Relaxed crystal structures

LiCd2GaS4 (I-42m), relaxed in r2SCAN+rVV10:
{"group": "I-42m", "cell": {"a": 5.718, "c": 10.948}, "sites": [["Li", "2a", 0, 0, 0], ["Cd", "4d", 0, 0.5, 0.25], ["Ga", "2b", 0, 0, 0.5], ["S", "8i", 0.2377, 0.2377, 0.3878]]}
